Relaxed surfaces of Ca3Ba3CuSb2 (P-62m)

Miller indices refer to the conventional cell with roughly a = 8.8 Å, c = 4.9 Å. A slab's termination, or an adsorbate's site, needn't be the most stable one. Unless it was free, the lattice is the bulk crystal's, which may come from another functional.

A (0001) slab (9 Ba, 9 Ca, 3 Cu and 6 Sb atoms), relaxed in r2SCAN with the first 9 atoms held:
27
Lattice="8.6276 0 0 -4.3138 7.4717 0 0 0 28.4596" pbc="T T F"
Ca 2.144 0 12.964
Ca -1.072 1.857 12.964
Sb 4.314 2.491 12.964
Sb 0 4.981 12.964
Ca 3.242 5.615 12.964
Cu 0 0 15.496
Ba 5.126 0 15.496
Ba 1.751 3.033 15.496
Ba -2.563 4.439 15.496
Ca 2.478 0 7.573
Ca -1.239 2.146 7.573
Ca 3.075 5.326 7.573
Sb 4.314 2.491 7.977
Sb 0 4.981 7.977
Ba 5.205 0 10.365
Ba 1.711 2.964 10.365
Ba -2.603 4.508 10.365
Cu 0 0 10.663
Ca 2.204 0 17.915
Ca -1.102 1.909 17.915
Ca 3.212 5.563 17.915
Sb 4.314 2.491 18.169
Sb 0 4.981 18.169
Cu 0 0 19.786
Ba 5.473 0 20.635
Ba 1.577 2.732 20.635
Ba -2.737 4.74 20.635

A (11-21) slab (12 Ba, 12 Ca, 4 Cu and 8 Sb atoms), relaxed in r2SCAN with the first 18 atoms held:
36
Lattice="10.0039 0 0 -1.1571 9.9368 0 0 0 27.3031" pbc="T T F"
Ca 1.639 1.841 11.184
Cu 3.845 4.319 11.194
Ba 7.918 8.894 11.812
Ca 6.976 5.043 12.019
Ca 4.202 7.512 12.019
Ba 5.355 1.454 12.526
Ba 0.825 5.487 12.526
Sb 8.847 2.446 12.836
Sb 1.406 9.07 12.836
Ca 4.202 4.72 14.468
Cu 6.408 7.198 14.477
Ba 1.635 1.836 15.096
Ca 7.922 0.454 15.303
Ca -0.465 7.922 15.303
Ba 7.918 4.333 15.81
Ba 3.388 8.366 15.81
Sb 5.126 2.013 16.119
Sb 1.406 5.325 16.119
Ca 8.039 9.029 8.019
Cu 1.195 1.343 8.526
Ba 5.411 6.077 8.522
Ca 4.287 2.066 8.657
Ca 1.556 4.497 8.657
Ba 8.273 2.596 9.274
Ba 1.622 8.518 9.274
Sb 8.83 6.206 9.423
Sb 5.143 9.488 9.423
Cu 0.098 0.11 17.44
Ca 6.783 7.619 17.983
Ca 3.09 0.676 18.467
Ca 0.314 3.147 18.467
Ba 4.298 4.827 18.502
Ba 7.011 1.32 19.164
Sb 7.788 4.833 19.239
Ba 0.501 7.117 19.164
Sb 3.9 8.294 19.239
